Relaxed structures from a DFT study of interstitial He at the 1/2⟨110⟩ 60° dislocation in Ir (Fm-3m)

They can include metastable forms and reference structures, such as a clean host or a free molecule. Learned potentials proposed many of the starting structures, and made any amorphous part.

The defect in the dipole's cell (HeIr630), relaxed in PBEsol with the first 423 atoms held:
631
Lattice="41.2196 0 -0.6772 1.2199 26.5685 0.7014 0 0 8.1259" pbc="T T T"
Ir 24.336 1.26 -0.314
Ir 26.027 3.374 -0.24
Ir 32.51 5.323 -0.163
Ir 27.737 5.492 -0.171
Ir 22.82 5.698 -0.175
Ir 37.247 5.254 -0.142
Ir 34.148 7.5 -0.118
Ir 38.822 7.468 -0.115
Ir 29.502 7.641 -0.119
Ir 24.94 7.872 -0.109
Ir 20.484 8.04 -0.073
Ir 35.735 9.694 -0.085
Ir 40.367 9.702 -0.11
Ir 31.114 9.81 -0.072
Ir 26.536 10.019 -0.053
Ir 16.011 7.983 0.024
Ir 21.998 10.23 -0.01
Ir 28.119 12.183 -0.007
Ir 23.564 12.403 0.025
Ir 17.475 10.246 0.074
Ir 19.005 12.484 0.07
Ir 25.146 14.57 0.064
Ir 15.953 14.682 0.139
Ir 20.551 14.695 0.09
Ir 22.118 16.889 0.12
Ir 12.946 10.178 0.213
Ir 14.444 12.432 0.158
Ir 11.351 14.57 0.23
Ir 23.715 19.074 0.159
Ir 25.382 21.24 0.206
Ir 11.497 7.925 0.259
Ir 9.859 12.287 0.304
Ir 23.893 25.694 0.313
Ir 8.376 9.992 0.387
Ir 5.27 12.09 0.448
Ir 6.76 14.384 0.36
Ir 2.274 7.549 0.544
Ir 6.922 7.704 0.468
Ir 3.773 9.811 0.503
Ir 2.463 0.949 0.604
Ir 3.997 3.19 0.607
Ir 0.762 5.301 0.563
Ir 5.506 5.436 0.586
Ir 7.292 1.122 0.678
Ir 8.803 3.365 0.669
Ir 10.305 5.602 0.677
Ir 12.145 1.304 0.775
Ir 17.028 1.386 0.948
Ir 13.699 3.519 0.879
Ir 21.9 1.357 1.022
Ir 18.641 3.585 1.041
Ir 28.447 3.265 1.122
Ir 23.597 3.489 1.104
Ir 15.245 5.711 1.092
Ir 34.88 5.274 1.2
Ir 39.614 5.263 1.228
Ir 30.131 5.398 1.186
Ir 25.317 5.599 1.183
Ir 20.22 5.746 1.175
Ir 36.484 7.469 1.239
Ir 41.159 7.496 1.235
Ir 31.819 7.558 1.235
Ir 27.206 7.746 1.238
Ir 18.258 8.008 1.315
Ir 22.705 7.995 1.259
Ir 33.421 9.737 1.276
Ir 38.051 9.682 1.26
Ir 28.818 9.905 1.289
Ir 24.265 10.141 1.319
Ir 19.733 10.259 1.379
Ir 25.842 12.299 1.363
Ir 21.284 12.469 1.398
Ir 27.432 14.466 1.405
Ir 22.851 14.649 1.43
Ir 6.988 25.452 1.382
Ir 13.752 7.978 1.495
Ir 15.216 10.219 1.49
Ir 16.726 12.467 1.462
Ir 13.652 14.636 1.533
Ir 18.251 14.704 1.465
Ir 24.428 16.827 1.468
Ir 15.171 16.891 1.512
Ir 19.802 16.921 1.481
Ir 12.038 19.034 1.535
Ir 16.707 19.131 1.51
Ir 21.382 19.122 1.511
Ir 8.789 21.141 1.481
Ir 13.537 21.285 1.504
Ir 18.272 21.353 1.531
Ir 10.291 23.387 1.456
Ir 15.081 23.522 1.514
Ir 11.82 25.629 1.454
Ir 12.154 12.372 1.579
Ir 9.054 14.484 1.645
Ir 10.546 16.768 1.584
Ir 7.398 18.868 1.626
Ir 23.007 21.306 1.554
Ir 24.653 23.467 1.613
Ir 19.867 23.557 1.579
Ir 16.652 25.742 1.564
Ir 21.483 25.749 1.647
Ir 9.222 7.81 1.74
Ir 10.664 10.097 1.656
Ir 7.565 12.187 1.735
Ir 5.95 16.577 1.71
Ir 26.309 25.604 1.682
Ir 6.079 9.893 1.807
Ir 4.466 14.286 1.794
Ir 1.602 3.119 1.934
Ir 3.131 5.362 1.928
Ir 4.603 7.618 1.871
Ir 1.461 9.747 1.895
Ir 2.972 12.011 1.86
Ir 4.875 1.031 1.997
Ir 6.399 3.274 1.99
Ir 7.892 5.521 1.958
Ir 9.719 1.218 2.072
Ir 11.224 3.461 2.081
Ir 14.583 1.353 2.225
Ir 19.468 1.397 2.347
Ir 16.165 3.555 2.34
Ir 12.782 5.647 2.277
Ir 24.336 1.26 2.395
Ir 21.138 3.581 2.435
Ir 26.027 3.374 2.469
Ir 32.51 5.323 2.546
Ir 27.737 5.492 2.538
Ir 17.706 5.741 2.507
Ir 22.82 5.698 2.534
Ir 37.247 5.254 2.567
Ir 34.148 7.5 2.59
Ir 38.822 7.468 2.594
Ir 29.502 7.641 2.589
Ir 24.94 7.872 2.6
Ir 20.484 8.04 2.636
Ir 35.735 9.694 2.624
Ir 40.367 9.702 2.598
Ir 31.114 9.81 2.636
Ir 16.011 7.983 2.732
Ir 26.536 10.019 2.656
Ir 21.998 10.23 2.698
Ir 28.119 12.183 2.702
Ir 23.564 12.403 2.733
Ir 17.475 10.246 2.783
Ir 19.005 12.484 2.778
Ir 25.146 14.57 2.772
Ir 15.953 14.682 2.848
Ir 20.551 14.695 2.799
Ir 17.486 16.921 2.847
Ir 22.118 16.889 2.828
Ir 6.395 21.055 2.807
Ir 11.166 21.22 2.848
Ir 7.888 23.301 2.78
Ir 12.688 23.464 2.837
Ir 9.407 25.544 2.772
Ir 12.946 10.178 2.922
Ir 14.444 12.432 2.867
Ir 11.351 14.57 2.938
Ir 12.857 16.839 2.896
Ir 9.711 18.96 2.923
Ir 14.371 19.093 2.871
Ir 19.045 19.142 2.863
Ir 23.715 19.074 2.867
Ir 25.382 21.24 2.915
Ir 15.905 21.333 2.87
Ir 20.639 21.343 2.898
Ir 17.475 23.554 2.904
Ir 14.233 25.7 2.857
Ir 11.497 7.925 2.968
Ir 9.859 12.287 3.013
Ir 8.244 16.68 2.993
Ir 22.258 23.529 2.953
Ir 23.893 25.694 3.022
Ir 19.07 25.762 2.969
Ir 8.376 9.992 3.096
Ir 6.76 14.384 3.069
Ir 6.922 7.704 3.177
Ir 3.773 9.811 3.212
Ir 5.27 12.09 3.156
Ir 2.463 0.949 3.312
Ir 3.997 3.19 3.316
Ir 0.762 5.301 3.272
Ir 5.506 5.436 3.295
Ir 2.274 7.549 3.253
Ir 7.292 1.122 3.386
Ir 8.803 3.365 3.377
Ir 10.305 5.602 3.386
Ir 12.145 1.304 3.484
Ir 13.699 3.519 3.587
Ir 17.028 1.386 3.657
Ir 21.9 1.357 3.731
Ir 18.641 3.585 3.749
Ir 28.447 3.265 3.831
Ir 23.597 3.489 3.813
Ir 15.245 5.711 3.801
Ir 34.88 5.274 3.908
Ir 39.614 5.263 3.937
Ir 30.131 5.398 3.894
Ir 25.317 5.599 3.892
Ir 20.22 5.746 3.883
Ir 36.484 7.469 3.947
Ir 41.159 7.496 3.944
Ir 31.819 7.558 3.943
Ir 27.206 7.746 3.947
Ir 18.258 8.008 4.023
Ir 22.705 7.995 3.968
Ir 33.421 9.737 3.985
Ir 38.051 9.682 3.968
Ir 28.818 9.905 3.998
Ir 24.265 10.141 4.028
Ir 19.733 10.259 4.088
Ir 25.842 12.299 4.071
Ir 21.284 12.469 4.106
Ir 27.432 14.466 4.114
Ir 22.851 14.649 4.139
Ir 6.988 25.452 4.091
Ir 13.752 7.978 4.203
Ir 15.216 10.219 4.199
Ir 16.726 12.467 4.17
Ir 13.652 14.636 4.241
Ir 18.251 14.704 4.174
Ir 24.428 16.827 4.177
Ir 15.171 16.891 4.221
Ir 19.802 16.921 4.19
Ir 12.038 19.034 4.244
Ir 16.707 19.132 4.218
Ir 21.382 19.122 4.219
Ir 8.789 21.141 4.19
Ir 13.537 21.285 4.213
Ir 18.272 21.353 4.239
Ir 10.291 23.387 4.164
Ir 15.081 23.522 4.222
Ir 11.82 25.629 4.163
Ir 12.154 12.372 4.288
Ir 10.546 16.768 4.292
Ir 7.398 18.868 4.335
Ir 23.007 21.306 4.263
Ir 24.653 23.467 4.322
Ir 19.867 23.557 4.287
Ir 16.652 25.742 4.273
Ir 9.222 7.81 4.449
Ir 10.664 10.097 4.365
Ir 7.565 12.187 4.444
Ir 9.054 14.484 4.353
Ir 5.95 16.577 4.419
Ir 26.309 25.604 4.39
Ir 21.483 25.749 4.355
Ir 6.079 9.893 4.516
Ir 4.466 14.286 4.503
Ir 1.602 3.119 4.642
Ir 3.131 5.362 4.637
Ir 4.603 7.618 4.579
Ir 1.461 9.747 4.604
Ir 2.972 12.011 4.569
Ir 4.875 1.031 4.705
Ir 6.399 3.274 4.699
Ir 7.892 5.521 4.667
Ir 9.719 1.218 4.78
Ir 11.224 3.461 4.79
Ir 14.583 1.353 4.933
Ir 16.165 3.555 5.048
Ir 12.782 5.647 4.985
Ir 24.336 1.26 5.103
Ir 19.468 1.397 5.056
Ir 21.138 3.581 5.144
Ir 26.027 3.374 5.178
Ir 27.737 5.492 5.246
Ir 17.706 5.741 5.216
Ir 22.82 5.698 5.243
Ir 32.51 5.323 5.254
Ir 37.247 5.254 5.275
Ir 34.148 7.5 5.299
Ir 38.822 7.468 5.302
Ir 29.502 7.641 5.298
Ir 24.94 7.872 5.308
Ir 20.484 8.04 5.344
Ir 35.735 9.694 5.333
Ir 40.367 9.702 5.307
Ir 31.114 9.81 5.345
Ir 16.011 7.983 5.441
Ir 26.536 10.019 5.365
Ir 21.998 10.23 5.407
Ir 28.119 12.183 5.411
Ir 23.564 12.403 5.442
Ir 17.475 10.246 5.492
Ir 19.005 12.484 5.487
Ir 25.146 14.57 5.481
Ir 20.551 14.695 5.508
Ir 22.118 16.889 5.537
Ir 6.395 21.055 5.516
Ir 7.888 23.301 5.489
Ir 12.688 23.464 5.546
Ir 9.407 25.544 5.481
Ir 12.946 10.178 5.63
Ir 14.444 12.432 5.576
Ir 11.351 14.57 5.647
Ir 15.953 14.682 5.556
Ir 12.857 16.839 5.605
Ir 17.486 16.921 5.556
Ir 9.711 18.96 5.631
Ir 14.371 19.093 5.58
Ir 19.045 19.142 5.572
Ir 23.715 19.074 5.576
Ir 11.166 21.22 5.557
Ir 25.382 21.24 5.623
Ir 15.905 21.333 5.579
Ir 20.639 21.343 5.607
Ir 17.475 23.554 5.613
Ir 14.233 25.7 5.565
Ir 11.497 7.925 5.676
Ir 9.859 12.287 5.722
Ir 8.244 16.68 5.702
Ir 22.258 23.529 5.662
Ir 23.893 25.694 5.73
Ir 19.07 25.762 5.678
Ir 8.376 9.992 5.804
Ir 6.76 14.384 5.778
Ir 6.922 7.704 5.885
Ir 3.773 9.811 5.921
Ir 5.27 12.09 5.865
Ir 2.463 0.949 6.021
Ir 3.997 3.19 6.024
Ir 0.762 5.301 5.981
Ir 5.506 5.436 6.003
Ir 2.274 7.549 5.961
Ir 7.292 1.122 6.095
Ir 8.803 3.365 6.086
Ir 10.305 5.602 6.094
Ir 12.145 1.304 6.192
Ir 13.699 3.519 6.296
Ir 17.028 1.386 6.366
Ir 21.9 1.357 6.439
Ir 28.447 3.265 6.539
Ir 23.597 3.489 6.521
Ir 18.641 3.585 6.458
Ir 15.245 5.711 6.509
Ir 34.88 5.274 6.617
Ir 39.614 5.263 6.645
Ir 30.131 5.398 6.603
Ir 25.317 5.599 6.6
Ir 20.22 5.746 6.592
Ir 36.484 7.469 6.656
Ir 41.159 7.496 6.652
Ir 31.819 7.558 6.652
Ir 27.206 7.746 6.655
Ir 18.258 8.008 6.732
Ir 22.705 7.995 6.677
Ir 33.421 9.737 6.694
Ir 38.051 9.682 6.677
Ir 28.818 9.905 6.707
Ir 24.265 10.141 6.737
Ir 19.733 10.259 6.796
Ir 25.842 12.299 6.78
Ir 21.284 12.469 6.815
Ir 27.432 14.466 6.823
Ir 22.851 14.649 6.848
Ir 6.988 25.452 6.799
Ir 13.752 7.978 6.912
Ir 15.216 10.219 6.908
Ir 16.726 12.467 6.879
Ir 18.251 14.704 6.882
Ir 24.428 16.827 6.886
Ir 15.171 16.891 6.929
Ir 19.802 16.921 6.899
Ir 16.707 19.132 6.927
Ir 21.382 19.122 6.928
Ir 8.789 21.141 6.899
Ir 13.537 21.285 6.922
Ir 18.272 21.353 6.948
Ir 10.291 23.387 6.873
Ir 15.081 23.522 6.931
Ir 11.82 25.629 6.871
Ir 12.154 12.372 6.997
Ir 13.652 14.636 6.95
Ir 10.546 16.768 7.001
Ir 7.398 18.868 7.043
Ir 12.038 19.034 6.952
Ir 23.007 21.306 6.971
Ir 24.653 23.467 7.03
Ir 19.867 23.557 6.996
Ir 16.652 25.742 6.982
Ir 10.664 10.097 7.074
Ir 9.054 14.484 7.062
Ir 5.95 16.577 7.128
Ir 26.309 25.604 7.099
Ir 21.483 25.749 7.064
Ir 9.222 7.81 7.158
Ir 6.079 9.893 7.224
Ir 7.565 12.187 7.153
Ir 4.466 14.286 7.211
Ir 3.131 5.362 7.346
Ir 4.603 7.618 7.288
Ir 1.461 9.747 7.313
Ir 2.972 12.011 7.277
Ir 4.875 1.031 7.414
Ir 1.602 3.119 7.351
Ir 6.399 3.274 7.407
Ir 7.892 5.521 7.376
Ir 9.719 1.218 7.489
Ir 11.224 3.461 7.498
Ir 14.583 1.353 7.642
Ir 12.782 5.647 7.694
Ir 19.468 1.397 7.765
Ir 16.165 3.555 7.757
Ir 21.138 3.581 7.852
Ir 17.706 5.741 7.925
Ir 6.395 21.055 8.225
Ir 7.888 23.301 8.198
Ir 9.407 25.544 8.19
Ir 12.857 16.839 8.313
Ir 17.486 16.921 8.265
Ir 9.711 18.96 8.34
Ir 14.371 19.093 8.289
Ir 19.045 19.142 8.28
Ir 11.166 21.22 8.266
Ir 15.905 21.333 8.287
Ir 20.639 21.343 8.316
Ir 12.688 23.464 8.254
Ir 17.475 23.554 8.321
Ir 14.233 25.7 8.274
Ir 8.244 16.68 8.411
Ir 22.258 23.529 8.371
Ir 19.07 25.762 8.387
Ir 34.021 0.855 -0.252
Ir 29.187 1.049 -0.293
Ir 38.844 0.848 -0.176
Ir 35.645 3.048 -0.185
Ir 30.857 3.17 -0.221
Ir 40.428 3.071 -0.126
Ir 37.292 11.895 -0.066
Ir 38.828 14.121 -0.059
Ir 40.347 16.359 -0.081
Ir 41.82 18.609 -0.08
Ir 32.692 11.986 -0.033
Ir 34.27 14.158 -0.001
Ir 29.708 14.349 0.035
Ir 35.837 16.339 0.025
Ir 31.292 16.521 0.079
Ir 26.73 16.738 0.106
Ir 37.364 18.562 0.063
Ir 32.883 18.682 0.141
Ir 28.341 18.9 0.155
Ir 30.072 21.055 0.216
Ir 34.552 20.767 0.262
Ir 40.358 20.892 0.336
Ir 31.868 23.181 0.278
Ir 27.043 23.386 0.268
Ir 28.724 25.509 0.338
Ir 3.668 16.476 0.44
Ir 36.951 23.041 0.398
Ir 33.586 25.265 0.377
Ir 2.175 14.205 0.511
Ir 41.836 23.093 0.517
Ir 38.507 25.213 0.455
Ir 0.672 11.948 0.551
Ir 36.428 0.827 1.136
Ir 31.608 0.94 1.077
Ir 26.762 1.157 1.052
Ir 33.257 3.085 1.149
Ir 38.033 3.044 1.195
Ir 41.109 14.15 1.25
Ir 34.99 11.924 1.307
Ir 39.592 11.909 1.263
Ir 30.402 12.075 1.335
Ir 36.552 14.109 1.328
Ir 38.092 16.336 1.336
Ir 3.974 20.988 1.344
Ir 2.15 25.293 1.283
Ir 31.989 14.249 1.371
Ir 33.564 16.405 1.408
Ir 29.017 16.632 1.449
Ir 35.135 18.547 1.447
Ir 39.572 18.61 1.384
Ir 5.487 23.211 1.392
Ir 30.624 18.793 1.504
Ir 26.037 18.996 1.513
Ir 37.912 20.848 1.614
Ir 32.388 20.937 1.6
Ir 27.715 21.153 1.565
Ir 29.437 23.287 1.629
Ir 34.325 23.02 1.672
Ir 31.144 25.399 1.702
Ir 2.845 18.652 1.841
Ir 39.372 23.045 1.79
Ir 36.021 25.182 1.764
Ir 0.054 0.896 1.914
Ir 1.393 16.4 1.875
Ir 40.936 25.25 1.878
Ir 29.185 1.05 2.417
Ir 34.026 0.85 2.46
Ir 38.854 0.854 2.537
Ir 35.643 3.049 2.524
Ir 30.858 3.168 2.486
Ir 1.522 20.938 2.486
Ir 40.427 3.07 2.582
Ir 37.293 11.895 2.642
Ir 40.348 16.363 2.624
Ir 41.821 18.599 2.625
Ir 32.692 11.986 2.676
Ir 38.826 14.124 2.652
Ir 34.268 14.161 2.707
Ir 29.713 14.358 2.745
Ir 35.835 16.331 2.731
Ir 3.062 23.127 2.676
Ir 4.568 25.361 2.697
Ir 31.296 16.517 2.786
Ir 26.729 16.738 2.815
Ir 37.326 18.585 2.787
Ir 32.891 18.667 2.837
Ir 28.345 18.905 2.865
Ir 35.381 20.844 2.893
Ir 30.063 21.054 2.927
Ir 40.333 20.882 3.039
Ir 31.859 23.175 2.988
Ir 27.043 23.386 2.978
Ir 28.722 25.51 3.047
Ir 3.668 16.475 3.148
Ir 5.111 18.753 3.073
Ir 36.911 22.989 3.08
Ir 33.573 25.278 3.076
Ir 2.176 14.204 3.218
Ir 41.824 23.087 3.223
Ir 38.491 25.207 3.174
Ir 0.673 11.945 3.259
Ir 36.43 0.827 3.845
Ir 31.609 0.941 3.788
Ir 26.761 1.156 3.761
Ir 38.033 3.045 3.904
Ir 33.255 3.092 3.858
Ir 34.99 11.924 4.015
Ir 39.592 11.907 3.971
Ir 30.402 12.075 4.042
Ir 36.55 14.11 4.041
Ir 41.11 14.147 3.954
Ir 38.089 16.344 4.037
Ir 2.146 25.289 3.993
Ir 31.988 14.249 4.083
Ir 33.564 16.408 4.117
Ir 39.566 18.603 4.084
Ir 4.004 20.986 4.057
Ir 5.493 23.214 4.099
Ir 29.019 16.634 4.158
Ir 35.118 18.554 4.162
Ir 30.632 18.792 4.208
Ir 26.035 18.995 4.221
Ir 32.416 20.939 4.244
Ir 37.831 20.838 4.307
Ir 27.703 21.153 4.275
Ir 29.443 23.29 4.337
Ir 34.362 23.052 4.353
Ir 31.148 25.401 4.409
Ir 2.848 18.653 4.544
Ir 39.356 23.02 4.504
Ir 36.041 25.181 4.474
Ir 0.051 0.892 4.622
Ir 1.394 16.398 4.583
Ir 40.926 25.239 4.586
Ir 29.185 1.049 5.127
Ir 38.837 0.841 5.241
Ir 34.025 0.855 5.167
Ir 35.644 3.048 5.232
Ir 30.857 3.168 5.195
Ir 1.539 20.938 5.184
Ir 40.423 3.065 5.291
Ir 40.348 16.356 5.328
Ir 41.828 18.594 5.323
Ir 37.293 11.895 5.35
Ir 32.692 11.987 5.384
Ir 38.828 14.12 5.357
Ir 34.268 14.16 5.418
Ir 35.833 16.349 5.438
Ir 3.075 23.128 5.381
Ir 4.573 25.363 5.404
Ir 29.71 14.352 5.454
Ir 31.295 16.522 5.493
Ir 26.73 16.738 5.523
Ir 37.325 18.602 5.525
Ir 32.903 18.696 5.544
Ir 28.342 18.902 5.571
Ir 34.721 20.783 5.567
Ir 30.065 21.054 5.616
Ir 40.395 20.866 5.742
Ir 31.863 23.185 5.693
Ir 27.041 23.386 5.687
Ir 5.11 18.755 5.783
Ir 36.802 22.892 5.798
Ir 33.587 25.27 5.779
Ir 28.723 25.509 5.755
Ir 2.175 14.205 5.928
Ir 3.668 16.475 5.857
Ir 41.842 23.089 5.93
Ir 38.464 25.183 5.874
Ir 0.672 11.948 5.969
Ir 31.613 0.936 6.495
Ir 26.761 1.156 6.47
Ir 36.424 0.826 6.553
Ir 38.034 3.044 6.612
Ir 33.256 3.088 6.566
Ir 34.991 11.923 6.724
Ir 39.591 11.908 6.68
Ir 36.549 14.114 6.745
Ir 41.108 14.151 6.666
Ir 38.092 16.333 6.74
Ir 2.151 25.293 6.699
Ir 30.402 12.074 6.751
Ir 31.987 14.251 6.791
Ir 33.556 16.4 6.827
Ir 39.592 18.561 6.772
Ir 3.987 20.988 6.762
Ir 5.492 23.213 6.81
Ir 29.02 16.635 6.867
Ir 35.12 18.538 6.881
Ir 30.629 18.794 6.915
Ir 26.036 18.997 6.93
Ir 38.124 20.801 6.992
Ir 32.374 20.943 6.952
Ir 27.741 21.155 6.981
Ir 29.448 23.291 7.046
Ir 34.343 23.043 7.072
Ir 31.146 25.4 7.119
Ir 39.403 23.062 7.212
Ir 36.016 25.168 7.179
Ir 0.059 0.899 7.332
Ir 1.393 16.4 7.294
Ir 2.845 18.653 7.256
Ir 40.953 25.257 7.292
He 36.236 20.827 7.598
Ir 1.551 20.941 7.905
Ir 3.071 23.133 8.09
Ir 4.573 25.364 8.114
Ir 5.108 18.755 8.492

The defect in the perfect supercell (HeIr243), relaxed in PBEsol with the first 33 atoms held:
244
Lattice="21.1117 0 1.3543 11.7287 19.9043 1.3543 0 0 8.1259" pbc="T T T"
Ir 5.473 4.423 1.354
Ir 7.037 6.635 1.354
Ir 14.856 11.058 1.354
Ir 4.692 6.635 2.709
Ir 23.457 6.635 2.709
Ir 10.947 8.846 2.709
Ir 20.33 8.846 2.709
Ir 17.202 11.058 2.709
Ir 5.473 4.423 4.063
Ir 7.037 6.635 4.063
Ir 22.676 8.846 4.063
Ir 14.856 11.058 4.063
Ir 19.548 11.058 4.063
Ir 16.42 13.27 4.063
Ir 4.692 6.635 5.417
Ir 23.457 6.635 5.417
Ir 10.947 8.846 5.417
Ir 20.33 8.846 5.417
Ir 17.202 11.058 5.417
Ir 5.473 4.423 6.772
Ir 7.037 6.635 6.772
Ir 22.676 8.846 6.772
Ir 14.856 11.058 6.772
Ir 19.548 11.058 6.772
Ir 16.42 13.27 6.772
Ir 4.692 6.635 8.126
Ir 23.457 6.635 8.126
Ir 10.947 8.846 8.126
Ir 20.33 8.846 8.126
Ir 17.202 11.058 8.126
Ir 22.676 8.846 9.48
Ir 19.548 11.058 9.48
Ir 16.42 13.27 9.48
Ir 0.013 0.002 0.001
Ir 2.352 0 1.356
Ir 7.037 0 1.353
Ir 11.722 -0.001 1.355
Ir 16.563 0.192 1.419
Ir 3.912 2.213 1.355
Ir 8.6 2.213 1.353
Ir 13.292 2.22 1.355
Ir 18.021 2.263 1.361
Ir 10.163 4.424 1.353
Ir 14.854 4.437 1.355
Ir 11.728 6.636 1.354
Ir 16.42 6.642 1.355
Ir 8.602 8.843 1.354
Ir 13.291 8.849 1.354
Ir 10.166 11.056 1.354
Ir 11.729 13.269 1.353
Ir 13.293 15.48 1.353
Ir 0.011 0.004 2.711
Ir 4.692 0 2.707
Ir 9.377 0.001 2.708
Ir 18.806 0.007 2.725
Ir 1.57 2.213 2.71
Ir 6.256 2.212 2.708
Ir 10.943 2.214 2.708
Ir 20.344 2.224 2.713
Ir 15.631 2.25 2.724
Ir 3.13 4.424 2.709
Ir 7.819 4.424 2.709
Ir 12.508 4.43 2.707
Ir 17.207 4.44 2.713
Ir 21.898 4.428 2.709
Ir 9.382 6.634 2.708
Ir 14.073 6.641 2.709
Ir 18.77 6.642 2.709
Ir 6.256 8.844 2.709
Ir 15.638 8.849 2.709
Ir 25.022 8.845 2.709
Ir 21.886 11.046 2.709
Ir 7.821 11.052 2.709
Ir 12.511 11.059 2.708
Ir 26.585 11.051 2.709
Ir 9.386 13.263 2.707
Ir 14.075 13.269 2.708
Ir 18.764 13.268 2.709
Ir 23.445 13.252 2.711
Ir 28.151 13.255 2.71
Ir 24.985 15.429 2.716
Ir 10.95 15.479 2.709
Ir 15.638 15.481 2.708
Ir 20.323 15.478 2.709
Ir 29.714 15.475 2.71
Ir 12.517 17.691 2.707
Ir 17.203 17.692 2.708
Ir 21.881 17.691 2.709
Ir 31.283 17.694 2.71
Ir 26.452 17.491 2.775
Ir 28.928 17.695 4.042
Ir 25.806 19.902 4.041
Ir 2.357 0 4.063
Ir 7.031 0 4.06
Ir 11.724 -0.002 4.055
Ir 16.42 0 4.07
Ir 3.914 2.212 4.063
Ir 8.6 2.212 4.061
Ir 13.292 2.217 4.056
Ir 17.992 2.224 4.072
Ir 10.165 4.426 4.061
Ir 14.857 4.435 4.066
Ir 19.552 4.43 4.066
Ir 11.726 6.641 4.061
Ir 16.419 6.641 4.065
Ir 21.113 6.636 4.064
Ir 8.602 8.843 4.062
Ir 13.292 8.85 4.062
Ir 17.983 8.848 4.064
Ir 10.167 11.051 4.061
Ir 24.236 11.052 4.064
Ir 11.729 13.268 4.062
Ir 21.107 13.264 4.064
Ir 25.798 13.252 4.067
Ir 27.373 15.439 4.081
Ir 13.295 15.481 4.061
Ir 17.982 15.48 4.064
Ir 22.661 15.47 4.067
Ir 14.862 17.693 4.061
Ir 19.543 17.692 4.065
Ir 24.202 17.686 4.079
Ir 0.015 0.003 5.413
Ir 4.695 0 5.418
Ir 9.38 0 5.414
Ir 14.078 -0.001 5.41
Ir 18.776 0.003 5.421
Ir 1.568 2.212 5.418
Ir 6.257 2.212 5.417
Ir 10.945 2.213 5.411
Ir 15.64 2.223 5.42
Ir 20.337 2.216 5.42
Ir 3.13 4.424 5.417
Ir 7.818 4.423 5.417
Ir 12.509 4.426 5.413
Ir 17.204 4.432 5.42
Ir 21.897 4.426 5.418
Ir 9.383 6.633 5.416
Ir 14.07 6.647 5.418
Ir 18.767 6.639 5.418
Ir 6.256 8.842 5.418
Ir 25.021 8.844 5.418
Ir 15.638 8.85 5.418
Ir 7.824 11.045 5.418
Ir 12.511 11.06 5.417
Ir 21.892 11.056 5.418
Ir 26.586 11.052 5.42
Ir 9.384 13.266 5.414
Ir 14.075 13.269 5.417
Ir 18.763 13.269 5.418
Ir 23.453 13.263 5.42
Ir 28.148 13.256 5.42
Ir 10.948 15.48 5.411
Ir 15.636 15.481 5.417
Ir 20.324 15.48 5.42
Ir 25.013 15.469 5.426
Ir 29.712 15.476 5.411
Ir 12.513 17.693 5.414
Ir 17.199 17.692 5.417
Ir 21.883 17.688 5.42
Ir 26.585 17.693 5.424
Ir 31.281 17.694 5.41
Ir 2.35 0.001 6.771
Ir 7.036 0 6.769
Ir 16.431 0.015 6.758
Ir 3.912 2.212 6.771
Ir 8.599 2.213 6.77
Ir 13.287 2.234 6.758
Ir 17.989 2.219 6.772
Ir 10.164 4.424 6.771
Ir 14.855 4.438 6.768
Ir 19.552 4.429 6.771
Ir 11.728 6.636 6.769
Ir 16.42 6.639 6.772
Ir 21.113 6.637 6.772
Ir 8.603 8.841 6.773
Ir 17.984 8.849 6.772
Ir 13.291 8.851 6.772
Ir 10.166 11.056 6.77
Ir 24.238 11.053 6.772
Ir 11.73 13.269 6.771
Ir 21.108 13.266 6.772
Ir 25.801 13.262 6.774
Ir 13.293 15.48 6.771
Ir 17.98 15.48 6.772
Ir 22.669 15.476 6.774
Ir 27.367 15.469 6.775
Ir 14.857 17.692 6.77
Ir 19.536 17.693 6.771
Ir 24.231 17.689 6.775
Ir 28.927 17.695 6.768
Ir 4.692 0.001 8.125
Ir 9.376 0.001 8.123
Ir 18.789 0.005 8.118
Ir 13.971 0.072 8.071
Ir 1.571 2.214 8.126
Ir 6.256 2.212 8.125
Ir 10.942 2.215 8.124
Ir 15.638 2.235 8.12
Ir 20.343 2.223 8.126
Ir 3.13 4.425 8.126
Ir 7.819 4.424 8.125
Ir 12.508 4.43 8.123
Ir 17.208 4.438 8.125
Ir 21.898 4.428 8.126
Ir 9.382 6.635 8.125
Ir 14.073 6.64 8.126
Ir 18.769 6.64 8.127
Ir 6.256 8.844 8.126
Ir 15.638 8.849 8.126
Ir 25.022 8.845 8.126
Ir 7.821 11.053 8.126
Ir 12.511 11.058 8.125
Ir 21.892 11.055 8.127
Ir 26.586 11.054 8.127
Ir 9.386 13.262 8.124
Ir 14.075 13.269 8.125
Ir 18.764 13.269 8.126
Ir 23.453 13.263 8.125
Ir 28.151 13.254 8.123
Ir 10.952 15.478 8.124
Ir 15.637 15.481 8.125
Ir 20.326 15.48 8.127
Ir 25.016 15.474 8.127
Ir 29.717 15.461 8.114
Ir 12.517 17.692 8.124
Ir 17.198 17.692 8.127
Ir 21.88 17.689 8.123
Ir 26.575 17.678 8.112
Ir 31.297 17.694 8.114
Ir 23.434 19.902 8.112
Ir 29.022 17.628 9.434
Ir 19.56 4.44 9.483
Ir 21.12 6.646 9.48
Ir 17.984 8.848 9.481
Ir 24.236 11.051 9.481
Ir 21.108 13.265 9.481
Ir 25.797 13.254 9.48
Ir 17.981 15.48 9.48
Ir 22.664 15.469 9.48
Ir 27.371 15.457 9.473
Ir 14.857 17.692 9.479
Ir 19.543 17.692 9.48
Ir 24.218 17.687 9.474
He 27.337 18.819 10.218
